Relaxed surfaces of BaIr2B2 (I4/mmm)

Miller indices refer to the conventional cell with roughly a = 4.0 Å, c = 11.4 Å. A slab's termination, or an adsorbate's site, needn't be the most stable one. Unless it was free, the lattice is the bulk crystal's, which may come from another functional.

A (001) slab (12 B, 6 Ba and 12 Ir atoms), relaxed in r2SCAN:
30
Lattice="5.5669 0 0 0 5.5669 0 0 0 32.9998" pbc="T T F"
Ba 0 0 8.17
B 2.783 0 10.039
B 0 2.783 10.04
Ir 1.4 1.4 10.747
Ir 4.167 1.4 10.747
Ir 1.4 4.167 10.747
Ir 4.167 4.167 10.747
B 0 0 11.506
B 2.783 2.783 11.591
Ba 2.783 0 13.636
Ba 0 2.783 13.633
B 0 0 15.717
B 2.783 2.783 15.738
Ir 1.39 1.392 16.5
Ir 4.177 1.392 16.5
Ir 1.39 4.175 16.5
Ir 4.177 4.175 16.5
B 2.783 0 17.262
B 0 2.783 17.283
Ba 0 0 19.367
Ba 2.783 2.783 19.364
B 2.783 0 21.408
B 0 2.783 21.494
Ir 1.4 1.384 22.253
Ir 4.167 1.384 22.253
Ir 1.4 4.183 22.253
Ir 4.167 4.183 22.253
B 0 0 22.959
B 2.783 2.783 22.96
Ba 0 2.783 24.83

A (001) slab (6 B, 3 Ba and 6 Ir atoms), relaxed in r2SCAN with the first 5 atoms held:
15
Lattice="3.9364 0 0 0 3.9364 0 0 0 30.9056" pbc="T T F"
Ba 1.968 1.968 13.633
B 0 0 15.727
Ir 1.968 0 16.5
Ir 0 1.968 16.5
B 1.968 1.968 17.272
Ba 0 0 8.049
B 1.968 1.968 9.921
Ir 1.968 0 10.759
Ir 0 1.968 10.759
B 0 0 11.543
Ba 0 0 19.383
B 1.968 1.968 21.481
Ir 1.968 0 22.221
Ir 0 1.968 22.221
B 0 0 22.879
